Relaxed structures from a DFT study of an adlayer of iPr-amd on Cu(111)

They can include metastable forms and reference structures, such as a clean host or a free molecule. Learned potentials proposed many of the starting structures, and made any amorphous part.

A slab (C24Cu100H51N6), relaxed in rev-vdW-DF2 with the first 50 atoms held:
181
Lattice="12.7551 0 0 -6.3776 11.0463 0 0 0 27.5" pbc="T T F"
Cu 1.275 0.736 6
Cu 3.826 0.736 6
Cu 6.378 0.736 6
Cu 8.929 0.736 6
Cu 11.48 0.736 6
Cu 0 2.946 6
Cu 2.551 2.946 6
Cu 5.102 2.946 6
Cu 7.653 2.946 6
Cu 10.204 2.946 6
Cu -1.276 5.155 6
Cu 1.275 5.155 6
Cu 3.826 5.155 6
Cu 6.378 5.155 6
Cu 8.929 5.155 6
Cu -2.551 7.364 6
Cu 0 7.364 6
Cu 2.551 7.364 6
Cu 5.102 7.364 6
Cu 7.653 7.364 6
Cu -3.827 9.573 6
Cu -1.276 9.573 6
Cu 1.275 9.573 6
Cu 3.826 9.573 6
Cu 6.378 9.573 6
Cu 0 0 8.083
Cu 2.551 0 8.083
Cu 5.102 0 8.083
Cu 7.653 0 8.083
Cu 10.204 0 8.083
Cu -1.276 2.209 8.083
Cu 1.276 2.209 8.083
Cu 3.826 2.209 8.083
Cu 6.378 2.209 8.083
Cu 8.929 2.209 8.083
Cu -2.551 4.418 8.083
Cu 0 4.418 8.083
Cu 2.551 4.418 8.083
Cu 5.102 4.418 8.083
Cu 7.653 4.418 8.083
Cu -3.827 6.628 8.083
Cu -1.276 6.628 8.083
Cu 1.275 6.628 8.083
Cu 3.826 6.628 8.083
Cu 6.378 6.628 8.083
Cu -5.102 8.837 8.083
Cu -2.551 8.837 8.083
Cu 0 8.837 8.083
Cu 2.551 8.837 8.083
Cu 5.102 8.837 8.083
Cu 2.532 1.48 10.125
Cu 7.658 1.496 10.117
Cu -0.009 5.884 10.132
Cu 5.1 5.879 10.14
Cu 1.251 8.098 10.116
Cu 3.802 8.114 10.082
Cu 6.411 8.113 10.093
Cu -5.103 10.328 10.126
Cu -2.553 10.304 10.111
Cu -0.006 10.316 10.111
Cu 2.54 10.322 10.118
Cu -0.035 1.49 10.243
Cu 5.1 1.517 10.168
Cu 10.226 1.468 10.183
Cu -1.259 3.67 10.188
Cu 1.234 3.661 10.18
Cu 3.842 3.688 10.195
Cu 6.344 3.698 10.207
Cu 8.931 3.722 10.178
Cu -2.583 5.894 10.232
Cu 2.577 5.865 10.159
Cu 7.64 5.858 10.243
Cu -3.799 8.072 10.166
Cu -1.309 8.068 10.173
Cu 5.102 10.35 10.181
Cu 5.103 7.472 12.002
Cu 3.81 0.706 12.116
Cu 2.543 2.941 12.148
Cu 2.522 7.381 12.144
Cu -1.255 9.598 12.13
Cu 3.775 9.57 12.14
Cu 1.282 0.715 12.195
Cu 6.402 0.719 12.15
Cu 8.905 0.734 12.165
Cu 7.636 2.94 12.158
Cu 10.195 2.955 12.17
Cu -1.234 5.134 12.189
Cu 1.286 5.162 12.179
Cu 0.019 7.355 12.174
Cu 7.642 7.406 12.18
Cu -3.834 9.576 12.162
Cu 1.264 9.569 12.175
Cu 6.402 9.591 12.171
Cu 3.809 5.179 12.306
Cu 6.301 5.192 12.324
Cu 5.093 2.876 12.426
Cu 8.909 5.195 12.446
Cu -2.53 7.395 12.411
Cu 11.455 0.683 12.477
Cu 0.012 2.9 12.513
H 4.827 7.38 13.76
H 3.979 0.293 14.109
N 4.975 5.356 14.086
H 9.62 2.642 14.157
H -1.739 9.223 14.306
N 4.96 3.071 14.44
N -2.434 7.309 14.398
H 4.501 9.776 14.424
H 6.37 0.65 14.452
N 11.524 0.655 14.489
H 2.826 1.627 14.453
N 0.126 2.538 14.505
H 1.818 3.683 14.518
H 7.618 3.907 14.526
N 9.033 5.383 14.451
H 8.841 0.209 14.631
H -0.12 5.24 14.645
H 0.242 7.743 14.632
C 4.923 6.724 14.659
C 3.646 1.03 14.872
C 4.915 4.298 14.936
H 7.076 6.607 14.895
H 2.816 6.404 15.049
H 6.433 8.243 15.006
C -2.943 6.274 15.072
C -1.773 8.435 15.091
C -0.622 1.636 15.156
C 9.482 3.08 15.165
C 1.005 3.469 15.245
C 8.477 4.211 15.157
H 3.312 8.086 15.157
C 4.468 10.584 15.188
C 4.811 1.907 15.319
C 6.239 7.199 15.291
C 6.107 1.107 15.427
C 3.622 7.063 15.405
H 10.457 3.449 15.494
C 0.349 4.813 15.547
C -0.301 8.213 15.469
C 2.98 10.798 15.49
H 3.24 0.442 15.702
H 6.948 1.742 15.732
H 0.177 9.187 15.66
H 2.495 9.829 15.686
H 9.154 2.269 15.822
H 1.1 5.531 15.913
H -3.618 9.256 15.902
H 6 0.294 16.162
C -2.59 9.047 16.238
H 4.556 2.244 16.334
H -0.417 4.715 16.326
H 6.271 10.028 16.315
H 9.193 0.377 16.381
C 4.765 4.587 16.418
H 6.252 7.154 16.392
H -0.157 7.59 16.364
C 5.177 10.016 16.431
H 1.757 1.825 16.508
C 1.69 2.917 16.515
C -2.612 6.096 16.545
H 3.695 6.988 16.5
H -2.123 9.992 16.548
H 2.709 3.301 16.569
C 7.909 4.361 16.586
H 3.725 4.843 16.649
H 4.862 8.978 16.576
C -0.865 1.792 16.655
H 7.142 3.588 16.718
H 5.372 5.444 16.707
H -2.44 5.041 16.768
H 7.447 5.336 16.766
H -1.705 6.636 16.811
H 10.883 1.453 16.907
H -0.797 2.842 16.947
H 5.058 3.752 17.059
H -2.64 8.418 17.132
H -3.427 6.446 17.192
H -0.153 1.226 17.265
H 1.182 3.227 17.439
H 8.659 4.184 17.366
H 4.915 10.548 17.353

A slab (C32Cu100H68N8), relaxed in rev-vdW-DF2 with the first 50 atoms held:
208
Lattice="12.7551 0 0 -6.3776 11.0463 0 0 0 27.5" pbc="T T F"
Cu 1.275 0.736 6
Cu 3.826 0.736 6
Cu 6.378 0.736 6
Cu 8.929 0.736 6
Cu 11.48 0.736 6
Cu 0 2.946 6
Cu 2.551 2.946 6
Cu 5.102 2.946 6
Cu 7.653 2.946 6
Cu 10.204 2.946 6
Cu -1.276 5.155 6
Cu 1.275 5.155 6
Cu 3.826 5.155 6
Cu 6.378 5.155 6
Cu 8.929 5.155 6
Cu -2.551 7.364 6
Cu 0 7.364 6
Cu 2.551 7.364 6
Cu 5.102 7.364 6
Cu 7.653 7.364 6
Cu -3.827 9.573 6
Cu -1.276 9.573 6
Cu 1.275 9.573 6
Cu 3.826 9.573 6
Cu 6.378 9.573 6
Cu 0 0 8.083
Cu 2.551 0 8.083
Cu 5.102 0 8.083
Cu 7.653 0 8.083
Cu 10.204 0 8.083
Cu -1.276 2.209 8.083
Cu 1.276 2.209 8.083
Cu 3.826 2.209 8.083
Cu 6.378 2.209 8.083
Cu 8.929 2.209 8.083
Cu -2.551 4.418 8.083
Cu 0 4.418 8.083
Cu 2.551 4.418 8.083
Cu 5.102 4.418 8.083
Cu 7.653 4.418 8.083
Cu -3.827 6.628 8.083
Cu -1.276 6.628 8.083
Cu 1.275 6.628 8.083
Cu 3.826 6.628 8.083
Cu 6.378 6.628 8.083
Cu -5.102 8.837 8.083
Cu -2.551 8.837 8.083
Cu 0 8.837 8.083
Cu 2.551 8.837 8.083
Cu 5.102 8.837 8.083
Cu 2.536 1.457 10.097
Cu 5.102 1.468 10.107
Cu 7.653 1.461 10.115
Cu -1.3 3.706 10.093
Cu 1.27 3.678 10.089
Cu 8.913 3.702 10.105
Cu 0.007 5.927 10.107
Cu 1.292 8.107 10.129
Cu 6.372 8.093 10.145
Cu -0.022 10.27 10.148
Cu -0.048 1.438 10.151
Cu 10.212 1.449 10.156
Cu 3.83 3.71 10.155
Cu 6.367 3.715 10.169
Cu 2.606 5.881 10.151
Cu 7.594 5.896 10.175
Cu -2.576 5.967 10.15
Cu -1.298 8.115 10.204
Cu 3.852 8.126 10.181
Cu -5.07 10.268 10.191
Cu -2.548 10.271 10.213
Cu 2.574 10.278 10.19
Cu 5.086 10.322 10.228
Cu 5.094 5.843 10.286
Cu -3.796 8.123 10.274
Cu 6.349 0.698 12.092
Cu 1.244 0.758 12.103
Cu 3.819 0.766 12.098
Cu 7.644 2.946 12.135
Cu -0.029 2.98 12.082
Cu 2.533 2.952 12.096
Cu 10.168 2.978 12.098
Cu -1.277 5.191 12.058
Cu 1.297 5.158 12.083
Cu 8.898 5.186 12.122
Cu 2.578 7.318 12.139
Cu 8.89 0.741 12.151
Cu 5.087 2.926 12.154
Cu 5.12 7.315 12.218
Cu 0.039 7.443 12.158
Cu 7.648 7.362 12.205
Cu 6.379 9.541 12.194
Cu 1.247 9.582 12.221
Cu 11.426 0.78 12.435
Cu 3.85 9.552 12.417
Cu -2.47 7.525 12.477
Cu -3.824 9.631 12.521
Cu 6.353 5.092 12.602
Cu 3.802 5.059 12.739
H -2.146 5.284 13.783
H 5.839 0.446 13.905
H 0.769 0.552 13.927
H -0.438 5.981 13.882
H 2.005 7.717 14.021
H 2.468 1.264 14.088
Cu -0.428 9.054 14.136
H 9.637 3.06 14.166
H 1.62 3.518 14.226
H 1.406 5.295 14.283
C -1.301 5.58 14.45
H 7.573 7.353 14.398
N 4.056 9.614 14.398
N 11.128 0.775 14.451
H 8.181 0.89 14.513
H 7.261 2.441 14.471
H -0.695 2.585 14.509
H 8.32 5.085 14.542
H 4.383 7.597 14.526
C 1.611 0.811 14.612
H 4.606 2.207 14.556
N 6.28 4.908 14.642
N -2.1 7.858 14.568
N -3.556 9.699 14.556
N 3.966 4.677 14.802
C 1.562 4.392 14.896
C 6.078 0.691 14.976
C 7.37 1.468 14.986
H -0.965 4.686 14.963
C 2.339 7.93 15.057
C 3.798 8.341 15.111
H 6.564 9.528 15.124
C 4.172 10.776 15.051
C 11.32 2.064 15.152
C 10.067 2.909 15.176
C -2.825 8.823 15.226
H 1.19 1.57 15.275
C 7.537 5.356 15.279
C 4.915 1.566 15.401
C 5.163 4.856 15.371
C -1.768 6.651 15.392
C 7.491 6.869 15.39
C -4.354 10.63 15.378
H 1.694 8.719 15.463
H 10.278 3.884 15.612
H 0.701 4.256 15.555
H 2.158 7.025 15.649
N -0.141 10.424 15.601
H 4.066 0.949 15.701
C 2.814 4.52 15.713
H 9.298 2.452 15.794
H -2.719 6.311 15.83
H 6.539 7.192 15.823
C -5.58 9.929 15.947
H 7.657 1.669 16.026
H 8.299 7.248 16.018
H 5.171 2.235 16.227
H 2.662 2.396 16.236
H -3.739 10.998 16.217
H 2.709 5.448 16.308
C 3.593 10.906 16.447
H -0.065 5.873 16.518
C -0.726 6.752 16.527
H -0.085 7.646 16.468
H 6.556 10.63 16.518
H 9.609 0.873 16.619
C -0.857 2.097 16.589
C 7.997 4.74 16.626
C 4.262 8.191 16.569
H 7.454 9.108 16.615
H 2.736 10.238 16.569
C 2.786 3.359 16.734
H 7.724 3.682 16.722
H 9.089 4.803 16.684
C -2.721 8.837 16.74
H -0.043 1.387 16.768
H -0.451 3.105 16.764
H 4.374 7.123 16.752
H 5.222 8.675 16.782
C 5.244 5.005 16.888
C 0.133 10.357 16.942
H -1.667 8.928 17.017
H 5.901 5.829 17.161
H -3.088 7.898 17.176
H -3.267 9.649 17.221
H 4.329 10.685 17.232
H 4.274 5.215 17.338
H 3.513 8.546 17.285
H 11.134 1.936 17.358
H 3.661 3.285 17.383
H 1.911 3.516 17.386
H 5.638 4.094 17.357
N 0.691 9.275 17.422
H 7.625 5.277 17.505
H -1.206 6.772 17.516
H 6.517 1.427 17.551
C 6.088 0.465 17.857
H 4.993 0.581 17.854
H 1.257 7.899 18.803
C 0.873 8.941 18.831
H 6.406 0.283 18.883
H 2.908 9.727 18.978
H -1.166 8.237 19.192
C 1.973 9.743 19.555
C -0.407 8.858 19.687
H 1.702 10.796 19.719
H -0.857 9.84 19.892
H 2.176 9.293 20.54
H -0.174 8.392 20.657

A slab (C32Cu100H68N8), relaxed in rev-vdW-DF2 with the first 50 atoms held:
208
Lattice="12.7551 0 0 -6.3776 11.0463 0 0 0 27.5" pbc="T T F"
Cu 1.275 0.736 6
Cu 3.826 0.736 6
Cu 6.378 0.736 6
Cu 8.929 0.736 6
Cu 11.48 0.736 6
Cu 0 2.946 6
Cu 2.551 2.946 6
Cu 5.102 2.946 6
Cu 7.653 2.946 6
Cu 10.204 2.946 6
Cu -1.276 5.155 6
Cu 1.275 5.155 6
Cu 3.826 5.155 6
Cu 6.378 5.155 6
Cu 8.929 5.155 6
Cu -2.551 7.364 6
Cu 0 7.364 6
Cu 2.551 7.364 6
Cu 5.102 7.364 6
Cu 7.653 7.364 6
Cu -3.827 9.573 6
Cu -1.276 9.573 6
Cu 1.275 9.573 6
Cu 3.826 9.573 6
Cu 6.378 9.573 6
Cu 0 0 8.083
Cu 2.551 0 8.083
Cu 5.102 0 8.083
Cu 7.653 0 8.083
Cu 10.204 0 8.083
Cu -1.276 2.209 8.083
Cu 1.276 2.209 8.083
Cu 3.826 2.209 8.083
Cu 6.378 2.209 8.083
Cu 8.929 2.209 8.083
Cu -2.551 4.418 8.083
Cu 0 4.418 8.083
Cu 2.551 4.418 8.083
Cu 5.102 4.418 8.083
Cu 7.653 4.418 8.083
Cu -3.827 6.628 8.083
Cu -1.276 6.628 8.083
Cu 1.275 6.628 8.083
Cu 3.826 6.628 8.083
Cu 6.378 6.628 8.083
Cu -5.102 8.837 8.083
Cu -2.551 8.837 8.083
Cu 0 8.837 8.083
Cu 2.551 8.837 8.083
Cu 5.102 8.837 8.083
Cu -0.007 1.459 10.088
Cu 10.178 1.465 10.097
Cu 6.373 3.624 10.144
Cu 1.303 3.674 10.142
Cu 8.885 3.681 10.115
Cu 7.644 5.882 10.108
Cu 3.821 8.097 10.11
Cu 6.385 8.083 10.097
Cu -0.004 10.343 10.142
Cu 2.543 10.349 10.137
Cu 5.1 10.294 10.095
Cu 5.082 1.445 10.225
Cu -1.335 3.706 10.152
Cu 5.078 5.83 10.169
Cu -2.532 5.895 10.158
Cu -0.003 5.897 10.177
Cu 2.574 5.866 10.166
Cu -1.243 8.102 10.171
Cu 1.254 8.101 10.158
Cu -3.805 8.151 10.169
Cu -5.064 10.302 10.151
Cu 2.588 1.505 10.275
Cu 7.693 1.494 10.277
Cu 3.81 3.675 10.29
Cu -2.583 10.342 10.252
Cu -0.03 2.929 12.022
Cu 1.19 0.701 12.111
Cu 11.365 0.699 12.083
Cu 9.935 2.792 12.096
Cu 6.447 5.025 12.141
Cu 8.915 5.117 12.115
Cu 7.664 7.326 12.114
Cu 2.578 7.37 12.126
Cu 5.119 7.352 12.078
Cu 3.788 9.606 12.13
Cu 6.348 9.556 12.105
Cu 5.174 2.915 12.243
Cu 1.298 5.132 12.157
Cu -2.544 7.383 12.151
Cu -1.234 9.586 12.163
Cu 1.313 9.649 12.151
Cu 6.451 0.762 12.265
Cu -1.233 5.162 12.281
Cu 0.095 7.366 12.346
Cu 3.842 0.72 12.524
Cu 2.494 2.942 12.536
Cu 3.833 5.107 12.464
Cu -3.867 9.555 12.509
Cu 8.847 0.641 13.208
Cu 7.473 2.86 13.359
H -1.32 2.848 13.65
H 5.538 6.224 13.815
H 1.537 1.137 13.874
H 4.93 7.946 13.905
H -0.278 1.154 14.136
H 9.666 2.782 14.068
H 8.802 4.729 14.063
N -0.971 5.202 14.279
H 0.917 9.105 14.316
H 4.452 10.052 14.342
C 10.682 3.009 14.445
N 0.245 7.163 14.37
H 7.636 8.068 14.445
H -1.175 9.949 14.355
N 2.065 3.367 14.529
N 3.469 5.229 14.481
H -3.113 6.234 14.525
C 5.121 7.01 14.472
N -3.931 9.713 14.538
N 3.678 0.634 14.553
C 0.71 1.32 14.592
H 4.893 2.286 14.56
H -1.815 8.323 14.556
H 2.871 9.287 14.586
C 9.456 5.197 14.828
H 6.459 0.48 14.925
H 0.053 3.341 14.859
H 7.083 5.238 14.902
H 3.042 7.213 14.927
C -1.999 4.423 14.96
C 2.469 4.532 15.031
C -0.56 6.276 14.954
C 0.302 8.486 15.004
C -1.112 9.049 14.98
H 5.599 4.316 15.128
C 3.854 6.495 15.145
C 3.748 9.685 15.112
H 6.156 9.873 15.129
H 10.861 2.243 15.201
C 0.889 2.712 15.172
H 5.925 7.252 15.162
C -3.323 10.699 15.206
H 0.852 0.539 15.332
N 8.982 0.755 15.299
C 4.576 1.532 15.308
C -4.775 8.738 15.259
N 7.902 2.809 15.508
C 6.46 4.749 15.657
H 8.882 5.199 15.744
H 4.225 8.884 15.675
C 5.818 0.794 15.761
C 6.767 9.384 15.887
H -1.746 4.315 16.028
H -1.482 9.317 15.975
C 3.358 10.792 16.041
H 11.737 0.581 16.098
C 8.442 1.718 16.053
H 1.717 6.191 16.132
C 1.765 5.109 16.229
H -3.112 7.617 16.177
H 0.749 4.737 16.259
H 6.095 5.511 16.344
H 8.044 6.867 16.278
C -4.169 7.815 16.33
H 2.028 8.329 16.344
H 6.372 1.463 16.397
H 4.285 3.381 16.42
C 7.212 3.71 16.444
C -1.031 6.472 16.402
C 0.981 8.645 16.373
H 6.155 8.644 16.419
H -0.793 10.97 16.373
C 4.01 2.323 16.51
H 2.931 2.27 16.553
H -1.989 5.999 16.609
H -1.154 7.522 16.646
H 0.959 9.716 16.611
H -5.691 10.118 16.642
C 0.724 2.568 16.735
C 4.071 6.498 16.697
C -3.345 10.711 16.731
C 10.952 0.288 16.796
H 2.714 10.323 16.799
H 0.728 1.515 17.04
H -0.262 2.964 17.028
H 6.427 3.141 16.979
H 4.959 7.09 16.96
H 2.249 0.332 17.111
H 4.223 5.492 17.104
H -0.309 6.06 17.119
H -3.521 9.724 17.146
H 3.969 0.026 17.152
H 2.248 4.858 17.181
H 3.23 6.946 17.24
H 0.498 8.123 17.205
H 10.717 1.159 17.414
H 1.461 3.078 17.355
H -4.316 8.188 17.355
H 4.408 1.957 17.471
H 9.151 4.157 17.467
H 4.979 10.559 17.464
C 8.359 1.527 17.574
C 8.075 4.351 17.585
H 7.933 5.439 17.626
H 8.434 0.475 17.862
H 7.403 1.894 17.962
H 9.143 2.072 18.112
H 7.783 3.961 18.57

A slab (C32Cu100H68N8), relaxed in rev-vdW-DF2 with the first 50 atoms held:
208
Lattice="12.7551 0 0 -6.3776 11.0463 0 0 0 27.5" pbc="T T F"
Cu 1.275 0.736 6
Cu 3.826 0.736 6
Cu 6.378 0.736 6
Cu 8.929 0.736 6
Cu 11.48 0.736 6
Cu 0 2.946 6
Cu 2.551 2.946 6
Cu 5.102 2.946 6
Cu 7.653 2.946 6
Cu 10.204 2.946 6
Cu -1.276 5.155 6
Cu 1.275 5.155 6
Cu 3.826 5.155 6
Cu 6.378 5.155 6
Cu 8.929 5.155 6
Cu -2.551 7.364 6
Cu 0 7.364 6
Cu 2.551 7.364 6
Cu 5.102 7.364 6
Cu 7.653 7.364 6
Cu -3.827 9.573 6
Cu -1.276 9.573 6
Cu 1.275 9.573 6
Cu 3.826 9.573 6
Cu 6.378 9.573 6
Cu 0 0 8.083
Cu 2.551 0 8.083
Cu 5.102 0 8.083
Cu 7.653 0 8.083
Cu 10.204 0 8.083
Cu -1.276 2.209 8.083
Cu 1.276 2.209 8.083
Cu 3.826 2.209 8.083
Cu 6.378 2.209 8.083
Cu 8.929 2.209 8.083
Cu -2.551 4.418 8.083
Cu 0 4.418 8.083
Cu 2.551 4.418 8.083
Cu 5.102 4.418 8.083
Cu 7.653 4.418 8.083
Cu -3.827 6.628 8.083
Cu -1.276 6.628 8.083
Cu 1.275 6.628 8.083
Cu 3.826 6.628 8.083
Cu 6.378 6.628 8.083
Cu -5.102 8.837 8.083
Cu -2.551 8.837 8.083
Cu 0 8.837 8.083
Cu 2.551 8.837 8.083
Cu 5.102 8.837 8.083
Cu 0.013 1.456 10.087
Cu 10.178 1.465 10.114
Cu -1.3 3.728 10.123
Cu 1.315 3.683 10.13
Cu 8.875 3.676 10.137
Cu 5.06 5.835 10.129
Cu 7.641 5.888 10.1
Cu 1.234 8.107 10.145
Cu 3.801 8.107 10.075
Cu 6.387 8.089 10.088
Cu -0.031 10.338 10.14
Cu 5.111 10.295 10.086
Cu 2.522 10.363 10.13
Cu 5.076 1.443 10.199
Cu 6.379 3.605 10.171
Cu -2.525 5.9 10.16
Cu -0.004 5.915 10.195
Cu 2.565 5.868 10.155
Cu -1.254 8.103 10.195
Cu -3.804 8.151 10.18
Cu -5.062 10.3 10.151
Cu 2.594 1.513 10.308
Cu 3.804 3.684 10.259
Cu -2.595 10.345 10.305
Cu 7.694 1.491 10.375
Cu 0.002 2.943 11.997
Cu 5.103 7.361 12.009
Cu 1.255 0.65 12.14
Cu 11.412 0.698 12.065
Cu 10.116 2.902 12.053
Cu 6.362 5.082 12.078
Cu 8.912 5.154 12.103
Cu 7.649 7.346 12.122
Cu 2.539 7.375 12.072
Cu 6.365 9.548 12.117
Cu 1.274 9.634 12.131
Cu 3.789 9.623 12.064
Cu 5.054 2.875 12.219
Cu 1.288 5.131 12.159
Cu -2.567 7.382 12.188
Cu -1.271 9.546 12.219
Cu 6.322 0.699 12.263
Cu -1.224 5.225 12.324
Cu 0.103 7.399 12.439
Cu 3.77 5.071 12.454
Cu 2.466 2.88 12.6
Cu 3.791 0.648 12.69
Cu 7.55 2.899 12.72
Cu -3.887 9.493 12.721
Cu 8.866 0.712 12.841
H 0.128 1.529 13.582
H -1.132 3.046 13.683
H 5.253 6.558 13.695
H 4.155 8.016 13.671
H 9.81 2.982 13.881
H 6.963 5.248 13.929
H 8.906 4.882 14.198
H 2.802 9.492 14.238
N -0.953 5.301 14.335
C 4.671 7.275 14.309
C 10.784 3.119 14.392
H -1.032 9.87 14.435
H 4.418 10.202 14.421
N 3.343 5.216 14.47
N 0.351 7.194 14.48
H 1.341 0.627 14.559
C 0.502 1.327 14.611
H 5.012 2.068 14.609
N 2.019 3.274 14.584
H 1.071 9.124 14.561
N 3.747 0.503 14.744
N 7.737 2.957 14.832
H 7.713 7.922 14.766
N -3.913 9.621 14.775
N 8.959 0.974 14.926
H -3.1 6.298 14.939
H 5.406 7.818 14.897
H -1.711 8.326 14.902
C -1.916 4.476 15.044
C 6.613 5.199 14.979
H 5.547 5.377 14.99
C -0.484 6.322 15.045
C 3.541 9.834 14.98
H -0.333 0.832 15.119
H 10.876 2.269 15.065
C 2.415 4.452 15.073
C 9.509 5.218 15.055
C 3.654 6.505 15.138
H 2.72 7.092 15.125
H 6.145 9.74 15.064
H 0.063 3.319 15.204
C 0.445 8.474 15.195
C -0.957 9.067 15.181
H 6.542 0.284 15.282
C 0.89 2.612 15.298
H 5.834 3.34 15.336
C 4.667 1.426 15.44
C -3.263 10.594 15.425
C 8.483 2.085 15.498
H 7.125 6.004 15.514
C -4.785 8.689 15.523
C 6.785 3.823 15.564
H 3.852 8.99 15.593
C 3 10.936 15.838
C 6.68 9.371 15.945
C 5.916 0.775 16.035
H 8.93 5.032 15.962
H -1.582 4.298 16.083
H -1.233 9.486 16.145
H 4.229 3.401 16.265
H 2.077 10.592 16.329
H 0.782 4.583 16.446
C 1.806 4.937 16.365
H 1.792 6.022 16.407
H 6.514 1.556 16.505
C 4.06 2.351 16.52
C -0.97 6.473 16.499
H 2.207 8.541 16.515
H 6.032 8.683 16.508
H 2.993 2.213 16.601
H -1.989 6.115 16.628
C 4.164 6.437 16.612
C 1.121 8.462 16.595
H -5.886 10.229 16.601
H 11.323 0.561 16.712
H 5.207 6.766 16.695
H -3.149 7.728 16.653
C -4.218 7.926 16.742
H 5.663 0.07 16.836
C 0.893 2.22 16.816
H 8.022 6.959 16.829
H -0.968 7.505 16.837
H 10.057 2.239 16.933
C 8.984 2.43 16.896
C 10.41 0.026 17.003
H 1.288 1.213 16.977
H 4.117 5.428 17.027
C -3.225 10.587 16.954
H -0.167 2.197 17.119
H 8.859 3.482 17.122
C 6.74 4.024 17.104
H 2.355 4.568 17.242
H -0.349 5.901 17.2
H 0.92 7.575 17.196
H 0.77 9.326 17.181
H 5.78 4.509 17.31
H 3.561 7.082 17.269
H -2.667 9.723 17.329
H 4.34 10.053 17.276
H 3.614 0.43 17.369
H -4.229 10.511 17.381
H 4.512 2.178 17.511
H 1.399 2.892 17.512
H 7.51 4.712 17.484
H 8.51 1.841 17.694
H 6.762 3.107 17.701
H -4.397 8.453 17.689
H 10.014 0.48 17.914
